Relaxed structures from a DFT study of Al on Si's site next to F on O's site in SiO2 (P3221)

They can include metastable forms, forms that only their symmetry keeps from distorting, and reference structures, such as a clean host or a free molecule. Many lattices were held, and may come from another functional. Learned potentials proposed many of the starting structures, and made any amorphous part.

A supercell with the defect (1 Al, 1 F, 95 O and 47 Si atoms), relaxed in r2SCAN:
144
Lattice="-12.2981 4.2602 0 -2.4596 -12.7805 0 7.3788 4.2602 10.8321" pbc="T T T"
Si -6.071 -10.523 0
Si -13.458 -6.216 0.023
Si -8.531 -6.249 0.018
O -4.613 -10.282 0.643
O -2.144 -6.043 0.633
O -9.524 -1.73 0.615
O -4.618 -1.713 0.618
O -12.005 2.456 0.624
O -7.072 2.479 0.627
O -11.999 -5.971 0.669
O -7.075 -6.008 0.671
O -2.155 -11.012 1.184
O -9.537 -6.753 1.181
O -4.608 -6.761 1.158
O -11.959 -2.516 1.167
O -7.07 -2.481 1.151
O -2.17 -2.49 1.169
O -9.534 1.749 1.155
O -4.61 1.747 1.166
Si -3.62 -10.781 1.818
Si -1.131 -6.55 1.788
Si -11.002 -6.514 1.813
Si -6.058 -6.528 1.816
Si -8.534 -2.243 1.783
Si -3.635 -2.244 1.789
Si -10.999 1.975 1.792
Si -6.077 1.978 1.794
O -1.62 -7.964 2.395
O -11.529 -7.899 2.446
O -6.586 -7.923 2.44
O -9.071 -3.632 2.413
O -4.193 -3.63 2.396
O -11.511 0.594 2.449
O -6.597 0.6 2.447
O -1.699 0.624 2.464
O -3.554 -9.655 2.975
O -10.918 -5.414 3.001
O -5.988 -5.44 3.014
O -1.075 -5.44 2.966
O 1.363 -1.157 2.952
O -8.476 -1.149 2.971
O -3.572 -1.148 2.975
O -6.015 3.105 2.959
Si -7.513 -8.556 3.595
Si -2.581 -8.514 3.573
Si -5.054 -4.258 3.609
Si -0.158 -4.278 3.61
Si -10 -4.23 3.586
Si -7.533 -0.01 3.617
Si -2.635 -0.006 3.624
Si -10.009 4.251 3.601
O -3.461 -7.298 4.143
O -8.438 -7.388 4.248
O -1.1 -3.128 4.24
O 1.351 1.135 4.246
O -10.917 -3.1 4.264
O -6.014 -3.143 4.275
O -8.463 1.142 4.257
O -3.582 1.125 4.279
O -9.032 -4.854 4.745
O -4.068 -4.833 4.748
O -1.669 -9.129 4.761
O 0.779 -4.869 4.791
O -6.6 -0.634 4.778
O -1.696 -0.631 4.782
O -9.063 3.644 4.767
O -4.146 3.625 4.781
Si -8.636 -6.269 5.356
Si -3.54 -6.237 5.367
Si 1.324 -6.241 5.434
Si -6.068 -2.01 5.431
Si -1.165 -2.017 5.414
Si -3.637 2.244 5.446
Si -8.539 2.263 5.419
Si 1.299 2.264 5.403
F -7.142 -6.003 6.02
O -2.065 -5.995 5.994
O 2.773 2.486 6.033
O -4.607 -1.767 6.063
O 0.298 -1.769 6.05
O -9.504 -1.743 6.053
O -7.082 2.508 6.068
O -2.167 2.474 6.061
O -4.525 -6.8 6.479
O 0.353 -6.758 6.619
O -7.067 -2.513 6.601
O -2.152 -2.523 6.589
O 2.757 -2.495 6.583
O -4.64 1.757 6.617
O 0.31 1.781 6.584
O -7.076 6.044 6.584
Si -1.132 -6.508 7.207
Si -8.531 -2.276 7.233
Si -3.612 -2.276 7.235
Si 1.295 -2.26 7.224
Si -6.114 1.955 7.246
Si -1.154 2.003 7.226
Si 3.74 1.996 7.228
Al -5.96 -6.64 7.347
O -1.682 -7.889 7.837
O -9.078 -3.676 7.826
O -6.651 0.539 7.811
O -4.304 4.718 7.786
O -4.144 -3.645 7.887
O 0.78 -3.643 7.87
O -1.647 0.613 7.877
O 3.243 0.6 7.852
O 3.806 -5.456 8.436
O -1.095 -5.398 8.385
O -3.532 -1.143 8.387
O 1.359 -1.138 8.389
O -1.104 3.139 8.376
O 3.806 3.109 8.389
O -6.049 -5.375 8.473
O -6.113 2.99 8.489
Si 2.302 -8.53 9.02
Si -0.159 -4.258 9.034
Si -7.561 -0.017 9.03
Si -2.601 0.003 9.031
Si 2.302 0.002 9.029
Si -5.159 4.189 9.023
Si -0.17 4.295 9.003
Si -5.099 -4.241 9.059
O 3.808 -3.107 9.641
O -1.109 5.455 9.624
O 1.378 -7.377 9.662
O -1.082 -3.106 9.685
O -5.996 -3.047 9.676
O -3.537 1.159 9.652
O 1.381 1.173 9.65
O -6.08 5.357 9.667
O 0.774 -4.88 10.199
O -4.138 -4.823 10.239
O -6.62 -0.572 10.223
O -1.676 -0.605 10.211
O 3.237 -0.609 10.197
O -4.186 3.645 10.205
O 5.701 3.625 10.173
O 0.756 3.676 10.179
Si 3.771 -2 10.821
Si 6.209 2.232 10.815
Si -3.611 2.275 10.819
Si 1.301 2.296 10.813
Si -1.166 6.547 10.824
